Relaxed crystal structures

RbPmF4 (P4/mmm), relaxed in r2SCAN:
{"group": "P4/mmm", "cell": {"a": 3.971, "c": 6.555}, "sites": [["Rb", "1a", 0, 0, 0], ["Pm", "1d", 0.5, 0.5, 0.5], ["F", "4i", 0, 0.5, 0.3022]]}

RbCdAlF6 (F-43m), relaxed in r2SCAN:
{"group": "F-43m", "cell": {"a": 8.117}, "sites": [["Rb", "4c", 0.25, 0.25, 0.25], ["Cd", "4b", 0.5, 0.5, 0.5], ["Al", "4a", 0, 0, 0], ["F", "24f", 0.2242, 0, 0]]}

RbZnScF6 (F-43m), relaxed in r2SCAN:
{"group": "F-43m", "cell": {"a": 8.143}, "sites": [["Rb", "4c", 0.25, 0.25, 0.25], ["Zn", "4b", 0.5, 0.5, 0.5], ["Sc", "4a", 0, 0, 0], ["F", "24f", 0.2488, 0, 0]]}

RbMgScF6 (F-43m), relaxed in r2SCAN:
{"group": "F-43m", "cell": {"a": 8.074}, "sites": [["Rb", "4c", 0.25, 0.25, 0.25], ["Mg", "4b", 0.5, 0.5, 0.5], ["Sc", "4a", 0, 0, 0], ["F", "24f", 0.2513, 0, 0]]}

RbMgGaF6 (F-43m), relaxed in r2SCAN:
{"group": "F-43m", "cell": {"a": 7.87}, "sites": [["Rb", "4c", 0.25, 0.25, 0.25], ["Mg", "4b", 0.5, 0.5, 0.5], ["Ga", "4a", 0, 0, 0], ["F", "24f", 0.2433, 0, 0]]}

RbMgInF6 (F-43m), relaxed in r2SCAN:
{"group": "F-43m", "cell": {"a": 8.17}, "sites": [["Rb", "4c", 0.25, 0.25, 0.25], ["Mg", "4b", 0.5, 0.5, 0.5], ["In", "4a", 0, 0, 0], ["F", "24f", 0.2552, 0, 0]]}

TiF4 (I4/mmm), relaxed in r2SCAN:
{"group": "I4/mmm", "cell": {"a": 3.881, "c": 8.09}, "sites": [["Ti", "2a", 0, 0, 0], ["F", "4c", 0, 0.5, 0], ["F", "4e", 0, 0, 0.2196]]}
